Relaxed surfaces of Sc2Al2C3 (R-3m)

Miller indices refer to the conventional cell with roughly a = 3.3 Å, c = 24.8 Å. A slab's termination, or an adsorbate's site, needn't be the most stable one. Unless it was free, the lattice is the bulk crystal's, which may come from another functional.

A (0001) slab (4 Al, 6 C and 4 Sc atoms), relaxed in r2SCAN:
14
Lattice="3.3759 0 0 -1.6879 2.9236 0 0 0 30.2651" pbc="T T F"
Al 0 0 7.465
C 1.688 0.975 7.886
Sc 0 1.949 9.63
C 0 0 10.859
Sc 1.688 0.975 12.088
C 0 1.949 13.814
Al 0 0 14.267
Al 0 1.949 15.998
C 0 0 16.451
Sc 1.688 0.975 18.177
C 0 1.949 19.406
Sc 0 0 20.635
C 1.688 0.975 22.379
Al 0 1.949 22.8

A (01-15) slab (10 Al, 15 C and 10 Sc atoms), relaxed in r2SCAN:
35
Lattice="3.3759 0 0 1.6879 9.8392 0 0 0 26.7635" pbc="T T F"
Al 3.376 3.058 7.645
C 1.688 2.141 8.048
Sc 3.376 0.042 8.182
C 3.376 8.451 8.391
Sc 1.688 6.809 8.536
C 3.376 4.886 8.557
Al 1.688 4.069 9.203
Al 1.688 1.547 9.988
C 3.376 0.655 10.589
Sc 3.376 8.483 10.606
C 1.688 6.926 10.834
C 1.688 3.412 11.1
Sc 3.376 5.391 11.096
Al 3.376 2.546 11.71
Al 3.376 0.075 12.521
Sc 1.688 7.046 13.133
C 3.376 9.039 13.143
C 3.376 5.496 13.382
C 3.376 1.953 13.621
Sc 1.688 3.945 13.631
Al 1.688 1.077 14.242
Al 3.376 8.446 15.053
Sc 3.376 5.6 15.667
C 1.688 7.579 15.663
C 1.688 4.065 15.929
C 1.688 0.497 16.175
Sc 3.376 2.508 16.157
Al 1.688 9.444 16.775
Al 1.688 6.922 17.56
Sc 1.688 4.182 18.228
C 3.376 6.105 18.206
C 3.376 2.54 18.372
Sc 1.688 1.11 18.581
C 1.688 8.85 18.716
Al 3.376 7.934 19.118
